Relaxed surfaces of IrMn2 (I4/mmm)

Miller indices refer to the conventional cell with roughly a = 2.7 Å, c = 11.1 Å. A slab's termination, or an adsorbate's site, needn't be the most stable one. Unless it was free, the lattice is the bulk crystal's, which may come from another functional.

A (001) slab (4 Ir and 8 Mn atoms), relaxed in r2SCAN:
12
Lattice="3.94 0 0 0 3.9281 0 0 0 23.2841" pbc="T T F"
Mn 0 0 7.2
Mn 1.97 1.964 7.2
Ir 1.97 0 8.895
Ir 0 1.964 8.895
Mn 0 0 10.644
Mn 1.97 1.964 10.644
Mn 1.97 0 12.64
Mn 0 1.964 12.64
Ir 0 0 14.389
Ir 1.97 1.964 14.389
Mn 1.97 0 16.084
Mn 0 1.964 16.084

A (215) slab (20 Ir and 40 Mn atoms), relaxed in r2SCAN with the first 24 atoms held:
60
Lattice="7.0216 0 0 1.5077 11.1688 0 0 0 24.8079" pbc="T T F"
Ir 6.462 5.288 10.402
Ir 3.705 10.872 10.402
Mn 5.655 2.804 10.722
Mn 2.898 8.389 10.722
Mn 4.656 0.226 11.163
Mn 1.899 5.811 11.163
Ir 1.092 3.327 11.483
Ir 5.357 8.912 11.483
Mn 0.285 0.844 11.803
Mn 4.549 6.428 11.803
Mn 3.551 3.851 12.244
Mn 7.816 9.435 12.244
Ir 2.744 1.367 12.564
Ir 7.008 6.951 12.564
Mn 6.201 4.468 12.884
Mn 3.444 10.052 12.884
Mn 5.202 1.89 13.325
Mn 2.445 7.475 13.325
Ir 1.638 4.991 13.645
Ir 5.903 10.576 13.645
Mn 0.831 2.508 13.965
Mn 5.095 8.092 13.965
Mn 4.097 5.514 14.406
Mn 8.362 11.099 14.406
Ir 4.287 5.49 7.322
Ir 1.53 11.075 7.322
Mn 3.515 3.113 7.491
Mn 7.779 8.697 7.491
Mn 2.453 0.487 7.926
Mn 6.717 6.072 7.926
Ir 5.87 3.595 8.317
Ir 3.113 9.18 8.317
Mn 5.132 1.121 8.446
Mn 2.375 6.705 8.446
Mn 1.342 4.132 9.008
Mn 5.607 9.716 9.008
Ir 0.514 1.689 9.297
Ir 4.779 7.274 9.297
Mn 3.996 4.76 9.685
Mn 8.261 10.344 9.685
Mn 2.989 2.166 10.063
Mn 7.254 7.75 10.063
Ir 3.3 3.02 14.713
Ir 7.565 8.604 14.713
Mn 2.474 0.543 15.057
Mn 6.738 6.127 15.057
Mn 5.706 3.508 15.611
Mn 2.949 9.093 15.611
Ir 4.955 1.053 15.822
Ir 2.199 6.637 15.822
Mn 1.343 4.163 16.097
Mn 5.608 9.747 16.097
Mn 0.307 1.642 16.675
Mn 4.572 7.226 16.675
Ir 3.817 4.751 16.789
Ir 8.081 10.335 16.789
Mn 3.143 2.282 17.2
Mn 7.408 7.866 17.2
Mn 6.173 5.213 17.57
Mn 3.416 10.797 17.57

A (217) slab (22 Ir and 44 Mn atoms), relaxed in r2SCAN:
66
Lattice="7.0216 0 0 1.1188 12.4054 0 0 0 24.8009" pbc="T T F"
Mn 6.052 5.731 7.235
Mn 6.612 11.933 7.235
Ir 3.18 0.413 7.704
Ir 3.74 6.616 7.704
Mn 0.691 1.245 7.918
Mn 1.251 7.448 7.918
Mn 5.049 2.11 8.03
Mn 5.608 8.312 8.03
Ir 2.652 2.885 8.611
Ir 3.212 9.088 8.611
Mn 7.178 3.737 8.912
Mn 7.737 9.939 8.912
Mn 4.518 4.588 9.052
Mn 5.077 10.79 9.052
Ir 2.073 5.4 9.412
Ir 2.632 11.603 9.412
Mn 6.091 0.072 9.853
Mn 6.651 6.275 9.853
Mn 3.439 0.948 10.129
Mn 3.999 7.15 10.129
Ir 0.958 1.772 10.467
Ir 1.517 7.975 10.467
Mn 5.541 2.638 10.821
Mn 6.1 8.841 10.821
Mn 2.892 3.484 11.074
Mn 3.451 9.687 11.074
Ir 0.434 4.32 11.445
Ir 0.993 10.522 11.445
Mn 4.994 5.173 11.796
Mn 5.553 11.375 11.796
Mn 2.344 6.02 11.973
Mn 2.904 12.223 11.973
Ir 6.345 0.672 12.4
Ir 6.905 6.874 12.4
Mn 3.884 1.526 12.828
Mn 4.443 7.728 12.828
Mn 1.234 2.373 13.005
Mn 1.793 8.576 13.005
Ir 5.794 3.226 13.356
Ir 6.354 9.429 13.356
Mn 3.336 4.062 13.727
Mn 3.896 10.264 13.727
Mn 0.687 4.908 13.979
Mn 1.247 11.111 13.979
Ir 5.27 5.774 14.334
Ir 5.83 11.977 14.334
Mn 2.229 0.396 14.671
Mn 2.789 6.598 14.671
Mn 6.599 1.271 14.947
Mn 7.158 7.474 14.947
Ir 4.155 2.145 15.389
Ir 4.715 8.348 15.389
Mn 1.71 2.958 15.749
Mn 2.27 9.161 15.749
Mn 6.072 3.809 15.889
Mn 6.631 10.012 15.889
Ir 3.576 4.661 16.19
Ir 4.135 10.863 16.19
Mn 1.179 5.436 16.771
Mn 1.739 11.639 16.771
Mn 4.977 0.098 16.882
Mn 5.537 6.301 16.882
Ir 2.488 0.93 17.096
Ir 3.048 7.133 17.096
Mn 0.176 1.815 17.566
Mn 0.735 8.018 17.566

A (314) slab (14 Ir and 28 Mn atoms), relaxed in r2SCAN:
42
Lattice="5.82 0 0 1.3337 8.6871 0 0 0 25.8256" pbc="T T F"
Mn 0.318 0.011 7.189
Ir 4.448 1.869 7.593
Mn 2.967 4.054 7.765
Mn 0.961 6.114 8.005
Ir 5.196 8.087 8.364
Mn 2.161 1.468 8.589
Mn 6.061 3.505 8.705
Ir 4.526 5.563 9.141
Mn 2.87 7.544 9.417
Mn 5.474 0.917 9.71
Ir 3.821 2.95 10.001
Mn 2.188 4.984 10.258
Mn 6.143 7.07 10.531
Ir 3.136 0.391 10.849
Mn 1.507 2.431 11.114
Mn 5.458 4.487 11.317
Ir 3.814 6.51 11.661
Mn 2.175 8.535 11.969
Mn 4.795 1.909 12.202
Ir 3.156 3.939 12.488
Mn 1.509 5.964 12.785
Mn 5.463 8.037 13.041
Ir 2.483 1.374 13.338
Mn 0.843 3.404 13.624
Mn 4.798 5.465 13.857
Ir 3.159 7.491 14.164
Mn 0.18 0.826 14.508
Mn 4.131 2.882 14.711
Ir 2.502 4.923 14.977
Mn 6.649 6.93 15.294
Mn 3.451 0.329 15.567
Ir 1.817 2.363 15.825
Mn 5.984 4.396 16.116
Mn 4.102 6.457 16.409
Ir 2.446 8.437 16.684
Mn 5.398 1.809 17.121
Mn 3.477 3.845 17.237
Ir 1.776 5.914 17.462
Mn 6.012 7.887 17.821
Mn 2.671 1.26 18.06
Ir 1.19 3.444 18.233
Mn 5.322 5.303 18.638

A (215) slab (20 Ir and 40 Mn atoms), relaxed in r2SCAN:
60
Lattice="7.0216 0 0 1.5077 11.1688 0 0 0 25.1279" pbc="T T F"
Ir 0.567 1.552 7.331
Mn 4.136 4.774 7.535
Mn 8.309 10.343 7.52
Mn 2.991 2.136 7.937
Mn 7.115 7.695 7.937
Ir 6.469 5.223 8.351
Ir 3.65 10.829 8.353
Mn 5.685 2.759 8.457
Mn 2.936 8.361 8.477
Mn 4.649 0.227 9.018
Mn 1.919 5.801 9.031
Ir 1.09 3.339 9.303
Ir 5.299 8.957 9.301
Mn 4.585 6.482 9.494
Mn 0.28 0.832 9.698
Mn 3.557 3.855 10.077
Mn 7.786 9.409 10.061
Ir 2.752 1.378 10.431
Ir 6.981 6.946 10.419
Mn 6.196 4.449 10.751
Mn 3.423 10.053 10.772
Mn 2.448 7.459 11.141
Mn 5.202 1.893 11.163
Ir 1.634 4.991 11.498
Ir 5.9 10.583 11.494
Mn 0.831 2.517 11.782
Mn 5.084 8.104 11.761
Mn 4.1 5.522 12.226
Mn 8.359 11.097 12.232
Ir 3.295 3.038 12.57
Ir 7.549 8.608 12.558
Mn 2.484 0.549 12.896
Mn 6.744 6.124 12.902
Mn 2.992 9.129 13.346
Mn 5.76 3.542 13.367
Ir 4.943 1.063 13.634
Ir 2.189 6.655 13.63
Mn 1.374 4.187 13.987
Mn 5.642 9.753 13.965
Mn 0.399 1.594 14.356
Mn 4.648 7.197 14.377
Ir 3.863 4.699 14.709
Ir 8.092 10.268 14.697
Mn 3.058 2.237 15.067
Mn 7.287 7.791 15.051
Mn 3.542 10.814 15.43
Mn 6.259 5.164 15.634
Ir 5.544 2.689 15.827
Ir 2.733 8.307 15.825
Mn 4.687 0.25 16.11
Mn 1.904 5.845 16.097
Mn 0.886 3.286 16.651
Mn 5.159 8.887 16.67
Ir 0.173 0.817 16.775
Ir 4.374 6.423 16.777
Mn 3.728 3.951 17.191
Mn 7.853 9.51 17.191
Mn 2.535 1.303 17.608
Mn 6.707 6.872 17.593
Ir 3.255 10.094 17.797

A (301) slab (24 Ir and 48 Mn atoms), relaxed in r2SCAN:
72
Lattice="5.5636 0 0 -1.3951 16.4881 0 0 0 25.1134" pbc="T T F"
Mn 1.469 9.305 7.233
Mn 4.251 9.305 7.233
Ir 1.327 5.592 7.601
Ir 4.109 5.592 7.601
Mn 1.478 1.881 7.869
Mn 4.26 1.881 7.869
Mn 0.091 14.835 8.161
Mn 2.873 14.835 8.161
Ir -0.019 11.105 8.441
Ir 2.762 11.105 8.441
Mn -0.035 7.419 8.697
Mn 2.747 7.419 8.697
Mn -0.029 3.973 8.984
Mn 2.752 3.973 8.984
Ir 0.017 0.226 9.271
Ir 2.799 0.226 9.271
Mn 1.382 12.976 9.615
Mn 4.164 12.976 9.615
Mn 1.367 9.54 9.931
Mn 4.148 9.54 9.931
Ir 1.35 5.816 10.283
Ir 4.132 5.816 10.283
Mn 1.391 2.087 10.569
Mn 4.173 2.087 10.569
Mn 0.004 15.101 10.857
Mn 2.785 15.101 10.857
Ir -0.021 11.394 11.193
Ir 2.761 11.394 11.193
Mn -0.03 7.68 11.488
Mn 2.752 7.68 11.488
Mn -0.028 4.185 11.782
Mn 2.754 4.185 11.782
Ir 0.001 0.464 12.091
Ir 2.783 0.464 12.091
Mn 1.373 13.247 12.403
Mn 4.155 13.247 12.403
Mn 1.366 9.754 12.711
Mn 4.148 9.754 12.711
Ir 1.352 6.049 13.022
Ir 4.134 6.049 13.022
Mn 1.381 2.328 13.332
Mn 4.163 2.328 13.332
Mn -0.012 15.321 13.626
Mn 2.77 15.321 13.626
Ir -0.021 11.607 13.92
Ir 2.76 11.607 13.92
Mn -0.046 7.9 14.256
Mn 2.736 7.9 14.256
Mn -0.038 4.426 14.545
Mn 2.743 4.426 14.545
Ir 0.003 0.697 14.83
Ir 2.785 0.697 14.83
Mn 1.373 13.461 15.183
Mn 4.155 13.461 15.183
Mn 1.358 10.025 15.498
Mn 4.14 10.025 15.498
Ir 1.336 6.287 15.843
Ir 4.117 6.287 15.843
Mn 1.382 2.54 16.13
Mn 4.164 2.54 16.13
Mn -0.007 15.582 16.416
Mn 2.775 15.582 16.416
Ir -0.023 11.896 16.672
Ir 2.759 11.896 16.672
Mn -0.133 8.166 16.952
Mn 2.648 8.166 16.952
Mn -0.125 4.632 17.244
Mn 2.657 4.632 17.244
Ir 0.026 0.92 17.513
Ir 2.808 0.92 17.513
Mn 1.271 13.696 17.881
Mn 4.052 13.696 17.881

A (312) slab (14 Ir and 28 Mn atoms), relaxed in r2SCAN:
42
Lattice="5.82 0 0 2.6674 8.3911 0 0 0 26.7841" pbc="T T F"
Mn 3.703 6.248 7.283
Ir 7.209 5.2 7.869
Mn 1.672 0.453 8.096
Mn 4.961 3.91 8.309
Ir 7.909 7.657 8.661
Mn 2.255 3.018 8.831
Mn 5.559 6.554 9.2
Ir 5.834 1.781 9.46
Mn 2.991 5.521 9.814
Mn 3.527 0.739 10.043
Ir 6.481 4.383 10.372
Mn 3.659 8.048 10.658
Mn 4.183 3.259 10.926
Ir 7.136 6.957 11.247
Mn 1.623 2.221 11.463
Mn 4.853 5.826 11.823
Ir 5.136 1.113 12.094
Mn 2.303 4.795 12.373
Mn 2.837 0.009 12.693
Ir 5.816 3.669 12.949
Mn 2.984 7.347 13.241
Mn 3.503 2.566 13.544
Ir 6.491 6.243 13.835
Mn 0.982 1.512 14.091
Mn 4.184 5.118 14.411
Ir 4.504 0.409 14.69
Mn 1.634 4.087 14.961
Mn 4.864 7.692 15.321
Ir 5.171 2.956 15.537
Mn 2.304 6.654 15.858
Mn 2.828 1.865 16.127
Ir 5.826 5.53 16.412
Mn 0.292 0.783 16.741
Mn 3.496 4.392 16.97
Ir 6.473 8.132 17.325
Mn 6.748 3.359 17.584
Mn 4.232 6.895 17.953
Ir 4.398 2.256 18.123
Mn 7.346 6.003 18.476
Mn 2.147 1.068 18.688
Ir 5.098 4.713 18.916
Mn 2.784 3.664 19.501

A (116) slab (8 Ir and 16 Mn atoms), relaxed in r2SCAN:
24
Lattice="3.9281 0 0 0 8.0573 0 0 0 23.8128" pbc="T T F"
Mn 1.964 1.803 7.131
Mn 1.964 6.941 7.233
Ir 1.964 4.327 7.422
Mn 0 0.344 8.537
Mn 0 3.154 8.527
Ir 0 5.772 8.55
Mn 1.964 4.595 9.896
Ir 1.964 7.245 9.866
Mn 1.964 1.796 9.966
Mn 0 6.053 11.146
Ir 0 0.624 11.221
Mn 0 3.249 11.348
Mn 1.964 7.479 12.465
Ir 1.964 2.046 12.592
Mn 1.964 4.675 12.666
Mn 0 0.875 13.846
Ir 0 3.483 13.947
Mn 0 6.133 13.917
Mn 1.964 2.327 15.275
Ir 1.964 4.956 15.263
Mn 1.964 7.574 15.286
Ir 0 6.401 16.391
Mn 0 3.787 16.58
Mn 0 0.868 16.682

A (211) slab (18 Ir and 36 Mn atoms), relaxed in r2SCAN:
54
Lattice="5.82 0 0 -1.819 11.7957 0 0 0 25.0386" pbc="T T F"
Mn 3.02 3.558 7.247
Mn -0.799 9.456 7.247
Ir 0.671 2.469 7.702
Ir 2.671 8.367 7.702
Mn 4.305 1.106 7.933
Mn 0.486 7.004 7.933
Mn 1.572 0.183 8.296
Mn 3.572 6.081 8.296
Ir 1.386 4.763 8.779
Ir 3.387 10.661 8.779
Mn 4.853 3.643 9.229
Mn 1.033 9.541 9.229
Mn 2.324 2.464 9.67
Mn 4.325 8.362 9.67
Ir -0.01 1.294 10.059
Ir 1.99 7.191 10.059
Mn 3.528 0.092 10.449
Mn -0.291 5.989 10.449
Mn 2.964 4.904 10.84
Mn -0.856 10.801 10.84
Ir 0.66 3.702 11.292
Ir 2.661 9.6 11.292
Mn 4.175 2.512 11.712
Mn 0.355 8.41 11.712
Mn 1.642 1.397 12.103
Mn 3.643 7.295 12.103
Ir 5.153 0.214 12.519
Ir 1.334 6.112 12.519
Mn 4.844 4.929 12.935
Mn 1.025 10.827 12.935
Mn 2.312 3.814 13.327
Mn 4.312 9.712 13.327
Ir 0.007 2.624 13.746
Ir 2.007 8.522 13.746
Mn 3.523 1.423 14.198
Mn -0.297 7.321 14.198
Mn 0.958 0.337 14.59
Mn 2.959 6.235 14.59
Ir 0.677 5.033 14.98
Ir 2.677 10.931 14.98
Mn 4.162 3.862 15.369
Mn 0.343 9.76 15.369
Mn 1.634 2.683 15.809
Mn 3.635 8.581 15.809
Ir 5.101 1.563 16.26
Ir 1.281 7.461 16.26
Mn 2.915 0.245 16.743
Mn -0.905 6.143 16.743
Mn 2.181 5.22 17.105
Mn -1.638 11.118 17.105
Ir -0.004 3.857 17.337
Ir 1.996 9.755 17.337
Mn 3.466 2.768 17.792
Mn -0.353 8.666 17.792

A (100) slab (16 Ir and 32 Mn atoms), relaxed in r2SCAN:
48
Lattice="5.5636 0 0 0 10.9529 0 0 0 24.0563" pbc="T T F"
Mn 0.088 3.72 7.242
Mn 2.87 3.72 7.242
Mn 0.088 7.233 7.242
Mn 2.87 7.233 7.242
Ir 2.732 0 7.281
Ir 5.514 0 7.281
Mn 1.371 1.729 8.523
Mn 4.153 1.729 8.523
Ir 1.406 5.476 8.511
Ir 4.188 5.476 8.511
Mn 1.371 9.224 8.523
Mn 4.153 9.224 8.523
Ir 2.754 0 9.971
Ir 5.536 0 9.971
Mn 0.003 3.731 9.954
Mn 2.784 3.731 9.954
Mn 0.003 7.222 9.954
Mn 2.784 7.222 9.954
Mn 1.371 1.749 11.33
Mn 4.153 1.749 11.33
Ir 1.393 5.476 11.334
Ir 4.175 5.476 11.334
Mn 1.371 9.204 11.33
Mn 4.153 9.204 11.33
Ir 2.75 0 12.723
Ir 5.532 0 12.723
Mn 2.772 3.728 12.726
Mn 5.554 3.728 12.726
Mn 2.772 7.225 12.726
Mn 5.554 7.225 12.726
Mn 1.359 1.746 14.103
Mn 4.141 1.746 14.103
Ir 1.389 5.476 14.086
Ir 4.171 5.476 14.086
Mn 1.359 9.207 14.103
Mn 4.141 9.207 14.103
Ir 2.737 0 15.546
Ir 5.519 0 15.546
Mn 2.772 3.748 15.533
Mn 5.554 3.748 15.533
Mn 2.772 7.205 15.533
Mn 5.554 7.205 15.533
Mn 1.274 1.757 16.815
Mn 4.055 1.757 16.815
Ir 1.411 5.476 16.776
Ir 4.193 5.476 16.776
Mn 1.274 9.196 16.815
Mn 4.055 9.196 16.815

A (111) slab (22 Ir and 44 Mn atoms), relaxed in r2SCAN:
66
Lattice="3.94 0 0 0 22.2552 0 0 0 26.2704" pbc="T T F"
Mn 0 7.117 7.287
Mn 1.97 9.202 7.477
Ir 0 10.796 7.9
Mn 1.97 12.491 8.062
Mn 0 14.56 8.455
Ir 0 5.138 8.869
Ir 1.97 16.202 8.901
Mn 1.97 6.74 8.999
Mn 0 17.88 9.081
Mn 0 8.749 9.442
Mn 1.97 19.894 9.479
Ir 1.97 10.48 9.767
Ir 0 21.504 9.879
Mn 1.97 0.91 9.98
Mn 0 12.19 10.044
Mn 0 2.942 10.357
Mn 1.97 14.136 10.407
Ir 1.97 4.654 10.594
Ir 0 15.846 10.753
Mn 0 6.433 11.008
Mn 1.97 17.561 11.072
Mn 1.97 8.396 11.353
Mn 0 19.502 11.46
Ir 0 10.116 11.668
Ir 1.97 21.211 11.764
Mn 0 0.672 12.009
Mn 1.97 11.822 12.002
Mn 1.97 2.629 12.277
Mn 0 13.767 12.346
Ir 0 4.321 12.591
Ir 1.97 15.475 12.664
Mn 1.97 6.039 12.845
Mn 0 17.194 13.008
Mn 0 8.025 13.263
Mn 1.97 19.18 13.426
Ir 1.97 9.745 13.606
Ir 0 20.898 13.68
Mn 0 11.452 13.924
Mn 1.97 0.335 13.995
Mn 0 2.293 14.263
Mn 1.97 13.397 14.268
Ir 1.97 4.009 14.507
Ir 0 15.103 14.602
Mn 0 5.718 14.811
Mn 1.97 16.823 14.918
Mn 1.97 7.658 15.198
Mn 0 18.786 15.262
Ir 0 9.374 15.517
Ir 1.97 20.564 15.677
Mn 0 0.022 15.915
Mn 1.97 11.083 15.864
Mn 0 13.029 16.226
Mn 1.97 2.054 16.291
Ir 0 3.716 16.393
Ir 1.97 14.738 16.503
Mn 1.97 5.326 16.793
Mn 0 16.47 16.828
Mn 0 7.34 17.19
Mn 1.97 18.479 17.271
Ir 1.97 9.017 17.37
Ir 0 20.08 17.403
Mn 0 10.66 17.816
Mn 1.97 12.728 18.209
Ir 0 14.422 18.37
Mn 1.97 16.016 18.793
Mn 0 18.101 18.984

A (105) slab (14 Ir and 28 Mn atoms), relaxed in r2SCAN:
42
Lattice="5.5636 0 0 -1.412 8.8519 0 0 0 25.6652" pbc="T T F"
Mn 0.013 2.493 7.214
Mn 2.795 2.493 7.214
Ir 1.38 4.605 7.805
Ir 4.162 4.605 7.805
Mn 0.017 6.718 8.071
Mn 2.799 6.718 8.071
Mn 2.737 0.118 8.853
Mn 5.519 0.118 8.853
Ir 1.394 2.262 9.394
Ir 4.176 2.262 9.394
Mn -0.011 4.456 9.931
Mn 2.771 4.456 9.931
Mn 1.383 6.8 10.583
Mn 4.165 6.8 10.583
Ir 1.401 0.111 11.119
Ir 4.183 0.111 11.119
Mn 0.006 2.284 11.627
Mn 2.788 2.284 11.627
Mn 1.396 4.606 12.332
Mn 4.178 4.606 12.332
Ir 0 6.776 12.833
Ir 2.782 6.776 12.833
Mn 0.016 0.094 13.333
Mn 2.798 0.094 13.333
Mn 1.406 2.416 14.038
Mn 4.188 2.416 14.038
Ir 0.011 4.589 14.546
Ir 2.793 4.589 14.546
Mn 1.398 6.753 15.082
Mn 4.18 6.753 15.082
Mn 1.423 0.245 15.734
Mn 4.205 0.245 15.734
Ir 0.018 2.439 16.271
Ir 2.8 2.439 16.271
Mn 1.457 4.583 16.812
Mn 4.239 4.583 16.812
Mn -0.017 6.835 17.594
Mn 2.765 6.835 17.594
Ir 0.032 0.096 17.86
Ir 2.814 0.096 17.86
Mn 1.399 2.207 18.452
Mn 4.181 2.207 18.452

A (112) slab (6 Ir and 12 Mn atoms), relaxed in r2SCAN:
18
Lattice="3.9281 0 0 0 5.82 0 0 0 24.7692" pbc="T T F"
Mn 0 2.061 7.08
Ir 1.964 0.632 7.868
Mn 0 4.853 8.272
Mn 1.964 2.994 8.915
Ir 0 1.355 9.629
Mn 1.964 5.496 10.224
Mn 0 3.647 10.869
Ir 1.964 2.014 11.453
Mn 0 0.365 12.041
Mn 1.964 4.303 12.728
Ir 0 2.654 13.317
Mn 1.964 1.021 13.9
Mn 0 4.991 14.545
Ir 1.964 3.313 15.14
Mn 0 1.674 15.854
Mn 1.964 5.634 16.498
Ir 0 4.036 16.901
Mn 1.964 2.607 17.689
